Relaxed point defects in Hf3Ge (P42/n)

Each is one defect in a periodic cell, named by the atoms that it adds and removes. Nearby atoms may have rearranged, and its site needn't be the most stable one. Unless it was free, the lattice is the bulk crystal's, which may come from another functional.

One interstitial C atom (CGe16Hf48), relaxed in r2SCAN with the lattice free:
65
Lattice="-0.0898 -0.0012 10.8896 10.9065 -0.0022 5.355 -0.0466 10.8907 5.4437" pbc="T T T"
Hf 3.025 1.204 2.531
Ge 0.511 2.307 2.93
Hf 5.809 0.79 4.033
Ge 3.15 0.504 5.217
Ge 2.21 4.949 5.266
Hf 4.22 3.06 5.538
Hf 1.155 2.415 5.618
Hf 3.579 6.998 6.677
Hf 1.798 9.38 6.741
Hf 10.148 0.399 6.77
Hf 6.205 5.067 6.757
Hf 6.989 1.847 6.895
Hf 9.344 3.64 6.881
Hf 0.264 6.143 6.853
Ge 5.965 7.733 7.856
Hf 2.971 1.141 7.973
Hf 2.369 4.224 8.003
Ge 4.903 3.148 8.293
Hf 8.482 6.634 8.268
Ge 0.447 2.268 8.384
Hf 3.843 9.116 9.238
Hf 4.704 5.789 9.335
Hf 1.498 7.291 9.336
Hf 5.776 0.741 9.487
Hf 10.447 4.65 9.536
Hf 0.679 10.532 9.507
Hf 9.062 1.564 9.59
Hf 7.251 3.893 9.569
Ge 3.127 0.489 10.65
Ge 2.217 4.949 10.641
Hf 6.614 7.883 10.627
Hf 9.606 8.5 10.708
Hf 4.188 3.04 10.981
Ge 8.562 5.944 11.028
Ge 7.66 10.429 11.011
Hf 1.13 2.44 11.063
Hf 3.741 7.038 11.742
Hf 5.025 10.16 12.143
Hf 10.116 0.368 12.209
Hf 6.154 5.068 12.205
Hf 1.758 9.257 12.201
Hf 6.928 1.841 12.339
Hf 9.288 3.614 12.339
Hf 0.401 6.291 12.264
Ge 5.899 7.727 13.306
Hf 2.302 4.369 13.424
Ge 10.33 8.638 13.355
C 2.491 6.981 13.456
Hf 8.416 6.655 13.704
Hf 7.812 9.718 13.692
Ge 4.825 3.238 13.75
Hf 3.696 9.025 14.655
Hf 4.447 5.919 14.815
Hf 10.47 4.716 14.94
Hf 0.618 10.528 14.985
Hf 9 1.579 15.05
Hf 7.182 3.915 15.051
Hf 1.226 7.339 15.109
Hf 6.494 7.874 16.055
Hf 9.66 8.479 16.122
Ge 8.563 5.983 16.465
Ge 7.639 10.388 16.453
Hf 4.995 10.185 17.62
Ge 10.264 8.64 18.817
Hf 7.758 9.742 19.144
